Relaxed surfaces of VNi2Sn (Cmcm)

Miller indices refer to the conventional cell with roughly a = 3.5 Å, b = 20.1 Å, c = 3.6 Å. A slab's termination, or an adsorbate's site, needn't be the most stable one. Unless it was free, the lattice is the bulk crystal's, which may come from another functional.

A (010) slab (4 Ni, 2 Sn and 2 V atoms), relaxed in RPBE:
8
Lattice="3.5863 0 0 0 3.6217 0 0 0 22.1408" pbc="T T F"
Sn 0 2.716 7.294
Ni 0 0.905 9.245
Ni 1.793 2.716 9.251
V 1.793 0.905 11.004
V 0 2.716 11.136
Ni 0 0.905 12.89
Ni 1.793 2.716 12.896
Sn 1.793 0.905 14.847

A (010) slab with H added as an adsorbate (1 H, 16 Ni, 8 Sn and 8 V atoms), relaxed in RPBE with the first 16 atoms held:
33
Lattice="0 7.2433 0 -7.1727 -3.6217 0 0 0 22.1408" pbc="T T F"
Sn -3.586 -0.905 6.044
Sn -3.586 2.716 6.044
Sn 0 2.716 6.044
Sn 0 6.338 6.044
Ni -5.379 -0.905 8.001
Ni -1.793 -0.905 8.001
Ni -3.586 0.905 7.995
Ni 0 0.905 7.995
Ni -5.379 2.716 8.001
Ni -1.793 2.716 8.001
Ni -3.586 4.527 7.995
Ni 0 4.527 7.995
V -5.379 -2.716 9.754
V -5.379 0.905 9.754
V -1.793 0.905 9.754
V -1.793 4.527 9.754
V -7.167 -0.905 9.889
V -3.586 -0.905 9.892
V -3.586 2.716 9.893
V -0.006 6.338 9.889
Ni 0 0.905 11.628
Ni -5.382 2.716 11.64
Ni -1.79 2.716 11.64
Ni 0 4.527 11.628
Ni -5.399 -0.905 11.704
Ni -3.586 0.92 11.696
Ni -3.586 4.512 11.696
Ni -1.774 6.338 11.704
H -3.586 -0.905 11.896
Sn -5.448 0.979 13.632
Sn -1.725 0.979 13.632
Sn -5.448 4.454 13.632
Sn -1.725 4.454 13.632

A (010) slab with H added as an adsorbate (1 H, 16 Ni, 8 Sn and 8 V atoms), relaxed in RPBE with the first 16 atoms held:
33
Lattice="0 7.2433 0 -7.1727 -3.6217 0 0 0 22.1408" pbc="T T F"
Sn -3.586 -0.905 6.044
Sn -3.586 2.716 6.044
Sn 0 2.716 6.044
Sn 0 6.338 6.044
Ni -5.379 -0.905 8.001
Ni -1.793 -0.905 8.001
Ni -3.586 0.905 7.995
Ni 0 0.905 7.995
Ni -5.379 2.716 8.001
Ni -1.793 2.716 8.001
Ni -3.586 4.527 7.995
Ni 0 4.527 7.995
V -5.379 -2.716 9.754
V -5.379 0.905 9.754
V -1.793 0.905 9.754
V -1.793 4.527 9.754
V -3.586 -0.905 9.881
V -3.586 2.716 9.881
V 0 2.701 9.897
V 0 6.353 9.897
Ni -5.365 -0.913 11.646
Ni -1.808 -0.898 11.646
Ni -3.598 0.905 11.601
Ni -5.365 2.724 11.646
Ni -1.808 2.709 11.646
Ni -3.574 4.527 11.601
Ni 0 4.527 11.621
Ni 0 0.905 11.741
H 0 0.905 13.342
Sn -5.437 0.905 13.586
Sn -1.736 4.527 13.586
Sn -2.052 0.905 13.666
Sn -5.121 4.527 13.666

A (010) slab with OH added as an adsorbate (1 H, 16 Ni, 1 O, 8 Sn and 8 V atoms), relaxed in RPBE with the first 16 atoms held:
34
Lattice="0 7.2433 0 -7.1727 -3.6217 0 0 0 22.1408" pbc="T T F"
Sn -3.586 -0.905 6.044
Sn -3.586 2.716 6.044
Sn 0 2.716 6.044
Sn 0 6.338 6.044
Ni -5.379 -0.905 8.001
Ni -1.793 -0.905 8.001
Ni -3.586 0.905 7.995
Ni 0 0.905 7.995
Ni -5.379 2.716 8.001
Ni -1.793 2.716 8.001
Ni -3.586 4.527 7.995
Ni 0 4.527 7.995
V -5.379 -2.716 9.754
V -5.379 0.905 9.754
V -1.793 0.905 9.754
V -1.793 4.527 9.754
V -3.586 -0.91 9.881
V -3.586 2.721 9.882
V 0 2.711 9.883
V 0.001 6.343 9.882
Ni -1.793 -0.906 11.645
Ni -3.574 0.905 11.632
Ni -1.794 2.717 11.646
Ni -0.014 4.527 11.634
Ni -5.379 -0.899 11.659
Ni -0.002 0.905 11.658
Ni -5.379 2.711 11.66
Ni -3.581 4.527 11.655
Sn -5.38 -2.715 13.563
Sn -5.382 0.908 13.572
Sn -1.794 0.906 13.582
Sn -1.784 4.527 13.587
O -5.591 -2.785 15.595
H -4.765 4.72 16.037

A (010) slab with OH added as an adsorbate (1 H, 16 Ni, 1 O, 8 Sn and 8 V atoms), relaxed in RPBE with the first 16 atoms held:
34
Lattice="0 7.2433 0 -7.1727 -3.6217 0 0 0 22.1408" pbc="T T F"
Sn -3.586 -0.905 6.044
Sn -3.586 2.716 6.044
Sn 0 2.716 6.044
Sn 0 6.338 6.044
Ni -5.379 -0.905 8.001
Ni -1.793 -0.905 8.001
Ni -3.586 0.905 7.995
Ni 0 0.905 7.995
Ni -5.379 2.716 8.001
Ni -1.793 2.716 8.001
Ni -3.586 4.527 7.995
Ni 0 4.527 7.995
V -5.379 -2.716 9.754
V -5.379 0.905 9.754
V -1.793 0.905 9.754
V -1.793 4.527 9.754
V -3.58 -0.905 9.884
V -3.579 2.716 9.877
V -0.007 2.716 9.881
V -0.007 6.338 9.88
Ni -5.379 -0.905 11.597
Ni -5.378 2.716 11.645
Ni -1.8 2.716 11.649
Ni -3.58 0.901 11.651
Ni -0.005 0.91 11.659
Ni -3.58 4.532 11.651
Ni -0.005 4.522 11.659
Ni -1.789 6.338 11.651
Sn -5.375 -2.624 13.59
Sn -5.375 0.813 13.59
Sn -1.793 0.909 13.596
Sn -1.793 4.523 13.596
O -5.464 -0.905 15.135
H -4.711 -0.905 15.755
